Relaxed structures: I4/mcm Cr5B3(001) on Fm-3m Au(111)

4 cells of Cr5B3(001) on 15 of Au(111), with [010] along [3-41]; the film is strained by −1.2% and −4.9% in the plane and +2.3% along its normal. The learned potential PET-MAD placed the film on the substrate, for up to three pairs of terminations. DFT then relaxed up to 6 Å on each side of the interface, with the rest of the substrate held and the rest of the film rigid, and the same atoms of each slab alone.

The interface (75 Au, 72 B and 120 Cr atoms), relaxed in r2SCAN+rVV10:
267
Lattice="-2.9074 10.0714 0 -10.1757 -2.5178 0 0 0 40.32" pbc="T T F"
Au -10.174 -0.842 7.428
Au -7.267 -0.842 7.428
Au -4.359 -0.842 7.428
Au -8.721 1.676 7.428
Au -5.813 1.676 7.428
Au -2.906 1.676 7.428
Au -10.174 4.194 7.428
Au -7.267 4.194 7.428
Au -4.359 4.194 7.428
Au -1.452 4.194 7.428
Au -11.628 6.712 7.428
Au -8.721 6.711 7.428
Au -5.813 6.711 7.428
Au -2.906 6.711 7.428
Au -4.359 9.229 7.428
Au -8.722 -0.004 9.856
Au -5.814 -0.004 9.856
Au -2.907 -0.004 9.856
Au -10.176 2.514 9.856
Au -7.268 2.514 9.856
Au -4.361 2.514 9.856
Au -1.454 2.514 9.856
Au -11.629 5.032 9.856
Au -8.722 5.032 9.856
Au -5.814 5.032 9.856
Au -2.907 5.032 9.856
Au -10.176 7.55 9.856
Au -7.268 7.55 9.856
Au -4.361 7.55 9.856
Au -2.907 10.067 9.856
Au -8.722 -1.679 12.227
Au -10.176 0.839 12.227
Au -7.268 0.839 12.227
Au -4.361 0.839 12.227
Au -1.454 0.839 12.227
Au -11.629 3.357 12.227
Au -8.722 3.357 12.227
Au -5.815 3.357 12.227
Au -2.907 3.357 12.227
Au -10.176 5.875 12.227
Au -7.268 5.875 12.227
Au -4.361 5.875 12.227
Au -8.722 8.393 12.227
Au -5.815 8.393 12.227
Au -2.907 8.393 12.227
Au -10.191 -0.779 14.547
Au -8.776 1.714 14.546
Au -4.249 -0.902 14.561
Au -7.231 -0.809 14.577
Au -5.815 1.634 14.575
Au -2.909 1.635 14.606
Au -4.366 4.149 14.642
Au -10.226 4.232 14.6
Au -7.327 4.182 14.552
Au -1.506 4.229 14.6
Au -5.749 6.647 14.59
Au -11.588 6.747 14.641
Au -8.686 6.745 14.606
Au -4.269 9.209 14.59
Au -2.865 6.693 14.656
Au -10.09 -2.181 16.946
Au -8.731 0.159 16.911
Au -7.382 2.423 16.913
Au -6.069 4.793 16.95
Au -5.418 -0.22 16.954
Au -2.598 -0.082 17.023
Au -4.526 2.337 17
Au -10.329 2.62 16.999
Au -1.644 2.681 16.955
Au -8.957 5.136 16.956
Au -7.043 7.333 17.022
Au -4.238 7.482 16.966
Au -10.105 7.812 17.005
Au -3.202 4.959 17.218
Au -11.708 5.338 17.219
Cr -6.619 0.477 19.124
Cr -8.821 -1.058 19.193
Cr -3.876 0.317 19.216
Cr -1.401 1.528 19.236
Cr -8.796 1.731 19.193
Cr -6.394 3.145 19.194
Cr -3.586 3.131 19.241
Cr -10.299 4.105 19.202
Cr -1.426 4.364 19.202
Cr -5.094 5.341 19.245
Cr -7.831 5.5 19.235
Cr -10.311 6.589 19.24
Cr -8.019 8.25 19.215
Cr -2.802 9.311 19.249
Cr -2.887 6.708 19.271
Cr -5.275 8.091 19.259
B -10.216 -1.675 20.645
Cr -6.96 -1.444 20.564
Cr -1.867 -0.19 20.642
B -8.095 0.332 20.622
Cr -10.186 0.418 20.559
B -3.01 1.6 20.609
Cr -5.128 1.728 20.566
B -7.235 1.823 20.624
B -10.157 2.517 20.606
B -2.095 3.038 20.649
B -11.666 3.388 20.635
Cr -8.354 3.592 20.559
B -6.557 4.665 20.643
B -9.485 5.346 20.649
Cr -6.575 6.763 20.641
B -8.698 6.857 20.608
B -5.216 -0.336 20.655
B -5.048 3.797 20.653
B -4.466 6.651 20.662
B -11.618 7.524 20.654
B -3.624 8.109 20.661
B -6.603 8.858 20.66
Cr -3.274 4.857 20.755
Cr -11.65 5.457 20.755
Cr -8.855 -0.999 22.149
Cr -3.786 0.277 22.149
Cr -6.548 0.433 22.129
Cr -8.78 1.722 22.122
Cr -1.448 1.685 22.138
Cr -3.682 2.963 22.131
Cr -6.461 3.148 22.148
Cr -10.28 4.014 22.148
Cr -1.339 4.392 22.148
Cr -7.989 5.461 22.138
Cr -10.213 6.758 22.131
Cr -7.939 8.191 22.148
Cr -5.228 5.303 22.165
Cr -2.918 6.73 22.154
Cr -5.145 8.016 22.155
Cr -2.836 9.444 22.165
B -6.937 -1.44 23.173
B -1.855 -0.18 23.168
B -10.194 0.439 23.17
B -5.12 1.707 23.172
B -8.376 3.588 23.171
B -3.288 4.842 23.165
B -11.643 5.477 23.165
B -6.578 6.747 23.168
Cr -5.507 -0.167 24.226
Cr -8.277 0 24.201
Cr -0.419 1.091 24.226
Cr -3.189 1.259 24.201
Cr -7.038 2.148 24.201
Cr -9.81 2.315 24.225
Cr -1.95 3.407 24.201
Cr -4.722 3.574 24.225
Cr -6.961 4.868 24.226
Cr -9.731 5.036 24.201
Cr -1.873 6.127 24.226
Cr -4.643 6.295 24.201
Cr -8.492 7.184 24.201
Cr -11.264 7.351 24.225
Cr -3.404 8.443 24.201
Cr -6.176 8.61 24.225
Cr -6.931 -1.443 25.693
B -9.039 -1.319 25.694
Cr -1.843 -0.184 25.693
B -3.951 -0.061 25.694
Cr -10.202 0.445 25.694
B -6.889 0.63 25.693
B -8.427 1.519 25.693
Cr -5.114 1.704 25.694
B -1.801 1.889 25.693
B -11.364 2.209 25.694
B -3.339 2.777 25.693
B -6.276 3.468 25.694
Cr -8.384 3.592 25.693
B -10.493 3.716 25.694
Cr -3.296 4.851 25.693
B -5.405 4.975 25.694
Cr -11.656 5.48 25.694
B -8.343 5.666 25.693
B -9.88 6.554 25.693
Cr -6.568 6.739 25.694
B -3.255 6.925 25.693
B -12.817 7.244 25.694
B -4.792 7.813 25.693
B -7.73 8.503 25.694
Cr -5.507 -0.167 27.161
Cr -8.278 0.001 27.186
Cr -0.419 1.091 27.161
Cr -3.19 1.26 27.186
Cr -7.038 2.147 27.187
Cr -9.809 2.316 27.161
Cr -1.95 3.406 27.187
Cr -4.721 3.575 27.161
Cr -6.96 4.868 27.161
Cr -9.732 5.036 27.186
Cr -1.873 6.127 27.161
Cr -4.644 6.295 27.186
Cr -8.492 7.183 27.187
Cr -11.263 7.352 27.161
Cr -3.404 8.441 27.187
Cr -6.175 8.611 27.161
B -6.931 -1.443 28.21
B -1.844 -0.184 28.21
B -10.202 0.445 28.211
B -5.114 1.704 28.211
B -8.385 3.592 28.21
B -3.297 4.851 28.21
B -11.656 5.481 28.211
B -6.568 6.74 28.211
Cr -8.855 -0.998 29.226
Cr -3.768 0.261 29.226
Cr -6.54 0.429 29.248
Cr -8.777 1.721 29.25
Cr -1.453 1.688 29.248
Cr -3.689 2.98 29.25
Cr -6.461 3.148 29.227
Cr -10.309 4.038 29.226
Cr -1.373 4.407 29.227
Cr -5.221 5.297 29.226
Cr -7.994 5.465 29.248
Cr -2.906 6.723 29.248
Cr -10.231 6.757 29.25
Cr -5.143 8.016 29.25
Cr -7.915 8.184 29.227
Cr -2.827 9.443 29.227
Cr -6.932 -1.442 30.649
Cr -1.844 -0.183 30.649
Cr -10.202 0.446 30.648
Cr -5.115 1.705 30.648
Cr -8.386 3.593 30.649
Cr -3.298 4.852 30.649
Cr -11.656 5.482 30.648
Cr -6.568 6.741 30.648
B -10.234 -1.635 30.757
B -5.146 -0.376 30.757
B -8.089 0.33 30.751
B -3.001 1.588 30.751
B -7.227 1.821 30.751
B -10.172 2.526 30.757
B -2.139 3.08 30.751
B -11.687 3.401 30.757
B -5.084 3.785 30.757
B -6.599 4.66 30.757
B -9.543 5.365 30.751
B -4.455 6.624 30.751
B -8.681 6.856 30.751
B -11.626 7.562 30.757
B -3.593 8.115 30.751
B -6.538 8.821 30.757
Cr -8.834 -0.96 32.231
Cr -3.746 0.299 32.231
Cr -6.507 0.41 32.206
Cr -8.81 1.741 32.204
Cr -1.42 1.669 32.206
Cr -3.723 3 32.204
Cr -6.483 3.111 32.233
Cr -10.288 4.076 32.231
Cr -1.395 4.37 32.233
Cr -5.2 5.335 32.231
Cr -7.961 5.446 32.206
Cr -2.873 6.705 32.206
Cr -10.264 6.777 32.204
Cr -5.176 8.036 32.204
Cr -7.936 8.147 32.233
Cr -2.848 9.406 32.233
B -6.932 -1.443 32.86
B -1.844 -0.184 32.86
B -10.2 0.446 32.859
B -5.113 1.706 32.859
B -8.386 3.593 32.86
B -3.298 4.852 32.86
B -11.654 5.482 32.859
B -6.566 6.741 32.859

The strained slab of I4/mcm Cr5B3(001) alone (72 B and 120 Cr atoms), relaxed in r2SCAN+rVV10:
192
Lattice="-2.9074 10.0714 0 -10.1757 -2.5178 0 0 0 26.88" pbc="T T F"
Cr -8.842 -0.98 6.646
Cr -3.754 0.279 6.646
Cr -6.47 3.128 6.646
Cr -10.296 4.055 6.646
Cr -1.382 4.387 6.646
Cr -5.208 5.314 6.646
Cr -7.923 8.164 6.646
Cr -2.836 9.423 6.646
Cr -6.506 0.41 6.654
Cr -8.805 1.738 6.654
Cr -1.418 1.669 6.654
Cr -3.717 2.997 6.653
Cr -7.96 5.446 6.654
Cr -2.872 6.705 6.654
Cr -10.258 6.773 6.653
Cr -5.17 8.032 6.653
B -10.228 -1.638 8.047
Cr -6.929 -1.444 7.963
B -5.14 -0.379 8.047
Cr -1.841 -0.185 7.963
B -8.082 0.336 8.036
Cr -10.2 0.444 7.963
B -2.994 1.595 8.036
Cr -5.112 1.703 7.962
B -7.23 1.811 8.036
B -10.171 2.526 8.047
B -2.142 3.07 8.036
B -11.681 3.398 8.047
Cr -8.382 3.592 7.963
B -5.084 3.785 8.047
B -6.593 4.657 8.047
Cr -3.295 4.851 7.963
B -9.535 5.372 8.036
Cr -11.653 5.48 7.963
B -4.447 6.631 8.036
Cr -6.565 6.739 7.963
B -8.683 6.847 8.036
B -11.625 7.562 8.047
B -3.595 8.106 8.036
B -6.537 8.821 8.047
Cr -8.848 -0.991 9.542
Cr -3.76 0.268 9.542
Cr -6.531 0.425 9.525
Cr -8.78 1.723 9.525
Cr -1.444 1.684 9.525
Cr -3.692 2.982 9.525
Cr -6.464 3.138 9.542
Cr -10.301 4.045 9.542
Cr -1.376 4.397 9.542
Cr -5.213 5.304 9.542
Cr -7.985 5.461 9.525
Cr -2.897 6.719 9.525
Cr -10.234 6.758 9.525
Cr -5.146 8.017 9.525
Cr -7.917 8.174 9.542
Cr -2.83 9.433 9.542
B -6.929 -1.444 10.556
B -1.841 -0.185 10.556
B -10.2 0.444 10.556
B -5.112 1.703 10.556
B -8.383 3.592 10.556
B -3.295 4.851 10.556
B -11.653 5.48 10.556
B -6.565 6.739 10.556
Cr -5.505 -0.168 11.613
Cr -8.275 0 11.588
Cr -0.417 1.091 11.613
Cr -3.187 1.259 11.588
Cr -7.036 2.148 11.588
Cr -9.808 2.315 11.612
Cr -1.948 3.407 11.588
Cr -4.72 3.574 11.612
Cr -6.958 4.868 11.613
Cr -9.729 5.035 11.588
Cr -1.87 6.127 11.613
Cr -4.641 6.294 11.588
Cr -8.489 7.184 11.588
Cr -11.261 7.351 11.612
Cr -3.401 8.443 11.588
Cr -6.173 8.61 11.612
Cr -6.928 -1.444 13.08
B -9.037 -1.32 13.081
Cr -1.84 -0.185 13.08
B -3.949 -0.061 13.081
Cr -10.2 0.444 13.081
B -6.887 0.63 13.081
B -8.424 1.518 13.08
Cr -5.112 1.703 13.081
B -1.799 1.889 13.081
B -11.361 2.208 13.082
B -3.337 2.777 13.08
B -6.274 3.467 13.082
Cr -8.382 3.592 13.08
B -10.491 3.716 13.081
Cr -3.294 4.851 13.08
B -5.403 4.975 13.081
Cr -11.653 5.48 13.081
B -8.341 5.665 13.081
B -9.878 6.554 13.08
Cr -6.565 6.739 13.081
B -3.253 6.924 13.081
B -12.815 7.244 13.082
B -4.79 7.813 13.08
B -7.727 8.503 13.082
Cr -5.505 -0.168 14.548
Cr -0.417 1.091 14.548
Cr -9.807 2.316 14.549
Cr -4.719 3.575 14.549
Cr -6.958 4.868 14.548
Cr -1.87 6.127 14.548
Cr -11.26 7.351 14.549
Cr -6.172 8.61 14.549
Cr -8.275 0.001 14.574
Cr -3.188 1.259 14.574
Cr -7.036 2.147 14.574
Cr -1.948 3.406 14.574
Cr -9.729 5.036 14.574
Cr -4.641 6.295 14.574
Cr -8.49 7.182 14.574
Cr -3.402 8.441 14.574
B -6.929 -1.444 15.597
B -1.841 -0.185 15.597
B -10.2 0.445 15.598
B -5.112 1.704 15.598
B -8.383 3.592 15.597
B -3.295 4.851 15.597
B -11.653 5.481 15.598
B -6.565 6.739 15.598
Cr -8.853 -0.998 16.614
Cr -3.765 0.261 16.614
Cr -6.538 0.429 16.635
Cr -8.775 1.721 16.637
Cr -1.45 1.687 16.635
Cr -3.687 2.98 16.637
Cr -6.459 3.148 16.614
Cr -10.307 4.037 16.614
Cr -1.371 4.407 16.614
Cr -5.219 5.296 16.614
Cr -7.992 5.464 16.635
Cr -2.904 6.723 16.635
Cr -10.228 6.757 16.637
Cr -5.14 8.015 16.637
Cr -7.912 8.184 16.614
Cr -2.824 9.443 16.614
Cr -6.93 -1.443 18.036
Cr -1.842 -0.184 18.036
Cr -10.2 0.446 18.036
Cr -5.112 1.705 18.036
Cr -8.383 3.593 18.036
Cr -3.296 4.852 18.036
Cr -11.654 5.482 18.036
Cr -6.566 6.741 18.036
B -10.231 -1.635 18.144
B -5.143 -0.376 18.144
B -8.087 0.329 18.138
B -2.999 1.588 18.138
B -7.225 1.82 18.138
B -10.17 2.526 18.144
B -2.137 3.079 18.138
B -11.685 3.401 18.144
B -5.082 3.785 18.144
B -6.597 4.659 18.144
B -9.54 5.365 18.138
B -4.452 6.624 18.138
B -8.679 6.856 18.138
B -11.623 7.562 18.144
B -3.591 8.115 18.138
B -6.535 8.821 18.144
Cr -8.832 -0.96 19.618
Cr -3.744 0.299 19.618
Cr -6.505 0.41 19.593
Cr -8.808 1.741 19.592
Cr -1.417 1.669 19.593
Cr -3.72 3 19.592
Cr -6.48 3.111 19.62
Cr -10.286 4.075 19.618
Cr -1.392 4.37 19.62
Cr -5.198 5.334 19.618
Cr -7.959 5.446 19.593
Cr -2.871 6.705 19.593
Cr -10.262 6.777 19.592
Cr -5.174 8.036 19.592
Cr -7.934 8.147 19.62
Cr -2.846 9.406 19.62
B -6.929 -1.443 20.248
B -1.842 -0.184 20.248
B -10.198 0.446 20.247
B -5.11 1.705 20.247
B -8.383 3.593 20.248
B -3.295 4.851 20.248
B -11.652 5.482 20.247
B -6.564 6.741 20.247

The interface (75 Au, 72 B and 120 Cr atoms), relaxed in r2SCAN+rVV10:
267
Lattice="-2.9074 10.0714 0 -10.1757 -2.5178 0 0 0 40.32" pbc="T T F"
Au -10.174 -0.842 7.311
Au -7.267 -0.842 7.311
Au -4.359 -0.842 7.311
Au -8.721 1.676 7.311
Au -5.813 1.676 7.311
Au -2.906 1.676 7.311
Au -10.174 4.194 7.311
Au -7.267 4.194 7.311
Au -4.359 4.194 7.311
Au -1.452 4.194 7.311
Au -11.628 6.712 7.311
Au -8.721 6.711 7.311
Au -5.813 6.711 7.311
Au -2.906 6.711 7.311
Au -4.359 9.229 7.311
Au -8.722 -0.004 9.739
Au -5.814 -0.004 9.739
Au -2.907 -0.004 9.739
Au -10.176 2.514 9.739
Au -7.268 2.514 9.739
Au -4.361 2.514 9.739
Au -1.454 2.514 9.739
Au -11.629 5.032 9.739
Au -8.722 5.032 9.739
Au -5.814 5.032 9.739
Au -2.907 5.032 9.739
Au -10.176 7.55 9.739
Au -7.268 7.55 9.739
Au -4.361 7.55 9.739
Au -2.907 10.067 9.739
Au -8.722 -1.679 12.11
Au -10.176 0.839 12.11
Au -7.268 0.839 12.11
Au -4.361 0.839 12.11
Au -1.454 0.839 12.11
Au -11.629 3.357 12.11
Au -8.722 3.357 12.11
Au -5.815 3.357 12.11
Au -2.907 3.357 12.11
Au -10.176 5.875 12.11
Au -7.268 5.875 12.11
Au -4.361 5.875 12.11
Au -8.722 8.393 12.11
Au -5.815 8.393 12.11
Au -2.907 8.393 12.11
Au -10.173 -0.851 14.404
Au -4.388 -0.891 14.414
Au -8.72 1.726 14.438
Au -7.287 4.147 14.371
Au -10.133 4.198 14.437
Au -2.929 6.665 14.399
Au -7.234 -0.899 14.482
Au -5.838 1.627 14.538
Au -2.878 1.723 14.496
Au -11.638 6.74 14.456
Au -5.784 6.706 14.506
Au -4.317 4.144 14.619
Au -1.438 4.188 14.623
Au -8.694 6.687 14.556
Au -4.323 9.2 14.555
Au -8.638 0.176 16.649
Au -11.629 4.94 16.622
Au -3.127 -0.024 16.661
Au -6.191 4.796 16.693
Au -4.616 2.418 16.945
Au -10.047 2.606 16.923
Au -5.912 -0.411 16.996
Au -0.894 1.468 16.988
Au -8.881 5.448 17.038
Au -3.839 6.146 16.96
Au -6.95 7.491 16.985
Au -10.803 7.585 17.026
Au -7.338 2.449 17.334
Au -2.285 3.831 17.364
Au -3.666 8.846 17.372
B -9.259 -0.611 18.533
B -4.083 0.709 18.465
B -10.611 4.337 18.454
B -5.45 5.643 18.523
Cr -2.351 7.364 19.242
Cr -7.326 -1.078 19.256
Cr -2.178 0.194 19.25
Cr -5.966 1.116 19.272
Cr -8.741 1.29 19.313
Cr -5.961 3.733 19.3
Cr -8.722 3.904 19.263
Cr -7.38 6.109 19.252
Cr -10.178 6.266 19.298
Cr -12.512 7.572 19.311
Cr -5.089 7.552 19.284
Cr -7.434 8.851 19.279
Cr -0.91 2.423 19.398
Cr -11.102 2.506 19.394
Cr -3.588 2.537 19.404
Cr -3.61 5.142 19.387
Cr -9.169 -0.62 20.739
B -5.88 -0.441 20.698
B -7.381 0.45 20.708
Cr -4.077 0.626 20.707
B -0.778 0.817 20.734
Cr -10.621 4.412 20.688
B -7.315 4.585 20.704
B -8.818 5.472 20.697
Cr -5.531 5.661 20.715
B -11.776 6.176 20.699
B -3.746 6.742 20.726
B -6.684 7.445 20.694
Cr -8.803 7.553 20.726
B -10.922 7.665 20.711
B -5.834 8.932 20.694
B -10.306 1.161 20.787
B -2.29 1.69 20.774
B -5.226 2.395 20.751
Cr -7.347 2.518 20.838
B -9.469 2.644 20.75
B -4.394 3.884 20.779
B -2.232 5.869 20.767
Cr -3.718 8.813 20.823
Cr -2.261 3.781 20.925
Cr -7.236 -1.072 22.231
Cr -2.161 0.178 22.244
Cr -6.003 1.056 22.244
Cr -8.773 1.248 22.241
Cr -5.924 3.795 22.237
Cr -8.695 3.983 22.244
Cr -7.459 6.109 22.227
Cr -10.233 6.285 22.213
Cr -2.362 7.378 22.243
Cr -5.156 7.542 22.215
Cr -12.451 7.564 22.221
Cr -7.373 8.821 22.21
Cr -0.912 2.313 22.274
Cr -10.985 2.548 22.259
Cr -3.712 2.497 22.261
Cr -3.612 5.246 22.269
B -9.157 -0.634 23.271
B -4.082 0.617 23.277
B -7.348 2.52 23.27
B -2.261 3.78 23.28
B -10.617 4.422 23.281
B -5.541 5.673 23.274
B -8.802 7.553 23.259
B -3.716 8.812 23.266
Cr -5.504 -0.645 24.322
Cr -7.742 0.648 24.324
Cr -0.416 0.614 24.322
Cr -10.513 0.816 24.299
Cr -2.655 1.907 24.324
Cr -5.425 2.075 24.299
Cr -9.273 2.964 24.299
Cr -4.185 4.223 24.299
Cr -6.957 4.39 24.322
Cr -1.869 5.649 24.322
Cr -9.196 5.684 24.324
Cr -11.966 5.852 24.299
Cr -4.108 6.943 24.324
Cr -6.878 7.111 24.299
Cr -10.727 8 24.299
Cr -5.639 9.259 24.299
B -7.058 -0.752 25.792
Cr -9.166 -0.627 25.791
B -1.97 0.507 25.792
Cr -4.078 0.632 25.791
B -6.187 0.755 25.791
B -9.124 1.446 25.791
B -1.099 2.014 25.791
B -10.662 2.335 25.791
Cr -7.349 2.52 25.791
B -4.037 2.705 25.791
B -5.574 3.594 25.791
Cr -2.261 3.779 25.791
B -8.511 4.284 25.792
Cr -10.62 4.408 25.791
B -3.423 5.543 25.792
Cr -5.532 5.667 25.791
B -7.64 5.791 25.791
B -10.578 6.482 25.791
B -2.552 7.05 25.791
B -12.116 7.37 25.791
Cr -8.803 7.555 25.791
B -5.49 7.741 25.791
B -7.028 8.629 25.791
Cr -3.715 8.814 25.791
Cr -5.503 -0.645 27.259
Cr -7.742 0.648 27.259
Cr -0.415 0.614 27.259
Cr -10.513 0.817 27.284
Cr -2.654 1.907 27.259
Cr -5.425 2.076 27.284
Cr -9.274 2.963 27.284
Cr -4.186 4.222 27.284
Cr -6.956 4.391 27.259
Cr -1.868 5.65 27.259
Cr -9.196 5.684 27.259
Cr -11.967 5.853 27.284
Cr -4.108 6.943 27.259
Cr -6.879 7.111 27.284
Cr -10.727 7.999 27.284
Cr -5.639 9.258 27.284
B -9.166 -0.628 28.31
B -4.078 0.631 28.31
B -7.349 2.521 28.29
B -2.261 3.779 28.29
B -10.619 4.408 28.31
B -5.532 5.667 28.31
B -8.802 7.556 28.29
B -3.714 8.815 28.29
Cr -7.241 -1.079 29.322
Cr -2.153 0.18 29.322
Cr -6.004 1.084 29.322
Cr -8.768 1.247 29.34
Cr -0.916 2.343 29.322
Cr -11.018 2.534 29.343
Cr -3.68 2.506 29.34
Cr -5.93 3.793 29.343
Cr -8.694 3.956 29.322
Cr -3.607 5.215 29.322
Cr -7.457 6.12 29.322
Cr -10.222 6.283 29.34
Cr -2.369 7.379 29.322
Cr -5.134 7.542 29.34
Cr -12.471 7.569 29.343
Cr -7.383 8.829 29.343
Cr -9.166 -0.627 30.794
B -5.865 -0.438 30.824
B -7.38 0.444 30.824
Cr -4.078 0.632 30.794
B -0.778 0.821 30.824
B -10.315 1.143 30.831
B -2.292 1.703 30.824
B -5.227 2.402 30.831
Cr -7.348 2.521 30.845
B -9.469 2.636 30.83
Cr -2.26 3.78 30.845
B -4.381 3.895 30.83
Cr -10.62 4.409 30.794
B -7.319 4.598 30.824
B -8.833 5.48 30.824
Cr -5.532 5.668 30.794
B -2.231 5.857 30.824
B -11.768 6.179 30.831
B -3.745 6.738 30.824
B -6.681 7.438 30.831
Cr -8.802 7.557 30.845
B -10.923 7.671 30.83
Cr -3.714 8.816 30.845
B -5.835 8.93 30.83
Cr -8.732 1.246 32.246
Cr -11.055 2.535 32.246
Cr -3.645 2.504 32.246
Cr -5.967 3.794 32.246
Cr -10.186 6.281 32.246
Cr -5.098 7.54 32.246
Cr -12.508 7.57 32.246
Cr -7.42 8.829 32.246
Cr -7.292 -1.065 32.256
Cr -2.204 0.194 32.256
Cr -5.956 1.069 32.257
Cr -0.868 2.327 32.257
Cr -8.746 3.97 32.256
Cr -3.658 5.229 32.256
Cr -7.41 6.104 32.257
Cr -2.322 7.363 32.257
B -9.166 -0.627 32.984
B -4.078 0.632 32.984
B -10.62 4.409 32.984
B -5.532 5.668 32.984

The strained slab of I4/mcm Cr5B3(001) alone (72 B and 120 Cr atoms), relaxed in r2SCAN+rVV10:
192
Lattice="-2.9074 10.0714 0 -10.1757 -2.5178 0 0 0 28" pbc="T T F"
B -9.171 -0.633 6.757
B -4.083 0.627 6.757
B -10.625 4.403 6.757
B -5.537 5.662 6.757
Cr -7.314 -1.093 7.527
Cr -2.226 0.166 7.527
Cr -5.941 1.086 7.527
Cr -0.853 2.345 7.527
Cr -8.767 3.943 7.527
Cr -3.679 5.202 7.527
Cr -7.395 6.122 7.527
Cr -2.307 7.381 7.527
Cr -8.726 1.242 7.551
Cr -11.071 2.529 7.551
Cr -3.637 2.501 7.551
Cr -5.982 3.788 7.551
Cr -10.18 6.278 7.551
Cr -5.091 7.537 7.551
Cr -12.524 7.564 7.551
Cr -7.436 8.824 7.551
Cr -9.171 -0.633 8.942
B -5.875 -0.445 8.937
B -7.38 0.439 8.937
Cr -4.083 0.627 8.942
B -0.787 0.814 8.937
B -10.315 1.143 8.941
B -2.292 1.698 8.937
B -5.227 2.402 8.941
B -9.481 2.628 8.941
B -4.393 3.887 8.941
Cr -10.625 4.403 8.942
B -7.329 4.591 8.937
B -8.833 5.474 8.937
Cr -5.537 5.662 8.942
B -2.241 5.85 8.937
B -11.769 6.178 8.941
B -3.745 6.733 8.937
B -6.681 7.437 8.941
B -10.935 7.664 8.941
B -5.847 8.923 8.941
Cr -7.354 2.515 8.978
Cr -2.266 3.774 8.979
Cr -8.808 7.551 8.978
Cr -3.72 8.809 8.979
Cr -8.786 1.249 10.447
Cr -11.011 2.522 10.447
Cr -3.698 2.508 10.447
Cr -5.923 3.781 10.447
Cr -10.239 6.285 10.447
Cr -5.151 7.543 10.447
Cr -12.464 7.558 10.447
Cr -7.376 8.817 10.447
Cr -7.241 -1.074 10.458
Cr -2.153 0.185 10.458
Cr -6.014 1.068 10.458
Cr -0.926 2.327 10.458
Cr -8.695 3.962 10.458
Cr -3.607 5.221 10.458
Cr -7.467 6.103 10.458
Cr -2.379 7.362 10.458
B -9.171 -0.632 11.471
B -4.083 0.626 11.471
B -7.354 2.515 11.489
B -2.266 3.774 11.488
B -10.625 4.403 11.471
B -5.537 5.662 11.471
B -8.808 7.55 11.489
B -3.72 8.809 11.488
Cr -5.508 -0.65 12.53
Cr -7.747 0.644 12.532
Cr -0.421 0.609 12.53
Cr -10.517 0.811 12.507
Cr -2.659 1.903 12.532
Cr -5.429 2.07 12.507
Cr -9.278 2.96 12.507
Cr -4.19 4.219 12.507
Cr -6.962 4.386 12.53
Cr -1.874 5.645 12.53
Cr -9.201 5.679 12.532
Cr -11.971 5.847 12.507
Cr -4.113 6.939 12.532
Cr -6.883 7.106 12.507
Cr -10.732 7.995 12.507
Cr -5.644 9.254 12.507
B -7.062 -0.757 14
Cr -9.171 -0.632 13.999
B -1.974 0.502 14
Cr -4.083 0.627 13.999
B -6.191 0.751 13.999
B -9.129 1.441 13.999
B -1.104 2.01 13.999
B -10.667 2.33 13.999
Cr -7.354 2.515 13.999
B -4.041 2.7 13.999
B -5.579 3.589 13.999
Cr -2.266 3.774 13.999
B -8.516 4.279 14
Cr -10.624 4.404 13.999
B -3.428 5.538 14
Cr -5.537 5.663 13.999
B -7.645 5.787 13.999
B -10.583 6.477 13.999
B -2.557 7.045 13.999
B -12.12 7.366 13.999
Cr -8.808 7.551 13.999
B -5.495 7.736 13.999
B -7.033 8.625 13.999
Cr -3.72 8.81 13.999
Cr -5.508 -0.649 15.467
Cr -7.747 0.644 15.467
Cr -0.42 0.609 15.467
Cr -10.518 0.812 15.492
Cr -2.659 1.903 15.467
Cr -5.43 2.071 15.492
Cr -9.278 2.958 15.492
Cr -4.19 4.217 15.492
Cr -6.961 4.386 15.467
Cr -1.873 5.645 15.467
Cr -9.201 5.679 15.467
Cr -11.972 5.848 15.492
Cr -4.113 6.939 15.467
Cr -6.884 7.107 15.492
Cr -10.732 7.994 15.492
Cr -5.644 9.253 15.492
B -9.171 -0.632 16.518
B -4.083 0.626 16.518
B -7.353 2.516 16.498
B -2.265 3.775 16.498
B -10.624 4.403 16.518
B -5.536 5.662 16.518
B -8.807 7.552 16.498
B -3.719 8.81 16.498
Cr -7.246 -1.084 17.53
Cr -2.158 0.175 17.53
Cr -6.009 1.08 17.53
Cr -8.773 1.243 17.549
Cr -0.921 2.339 17.53
Cr -3.685 2.502 17.549
Cr -8.699 3.952 17.53
Cr -3.611 5.211 17.53
Cr -7.462 6.115 17.53
Cr -10.227 6.278 17.549
Cr -2.374 7.374 17.53
Cr -5.139 7.537 17.549
Cr -11.023 2.529 17.551
Cr -5.935 3.788 17.551
Cr -12.476 7.565 17.551
Cr -7.388 8.824 17.551
Cr -9.171 -0.632 19.002
B -5.87 -0.442 19.032
B -7.384 0.439 19.032
Cr -4.083 0.627 19.002
B -0.782 0.817 19.032
B -10.32 1.138 19.04
B -2.296 1.698 19.032
B -5.232 2.397 19.04
B -9.474 2.631 19.038
B -4.386 3.89 19.038
Cr -10.625 4.404 19.002
B -7.324 4.593 19.032
B -8.838 5.475 19.032
Cr -5.537 5.663 19.002
B -2.236 5.852 19.032
B -11.773 6.174 19.04
B -3.75 6.734 19.032
B -6.685 7.433 19.04
B -10.928 7.667 19.038
B -5.84 8.926 19.038
Cr -7.353 2.517 19.053
Cr -2.265 3.775 19.053
Cr -8.806 7.552 19.053
Cr -3.719 8.811 19.053
Cr -7.297 -1.07 20.464
Cr -2.209 0.189 20.464
Cr -5.961 1.064 20.465
Cr -8.737 1.241 20.454
Cr -0.873 2.323 20.465
Cr -11.059 2.53 20.454
Cr -3.649 2.5 20.454
Cr -5.972 3.789 20.454
Cr -8.751 3.966 20.464
Cr -3.663 5.225 20.464
Cr -7.415 6.1 20.465
Cr -10.191 6.277 20.454
Cr -2.327 7.359 20.465
Cr -5.103 7.535 20.454
Cr -12.513 7.566 20.454
Cr -7.425 8.825 20.454
B -9.171 -0.632 21.192
B -4.083 0.627 21.192
B -10.625 4.404 21.192
B -5.537 5.663 21.192
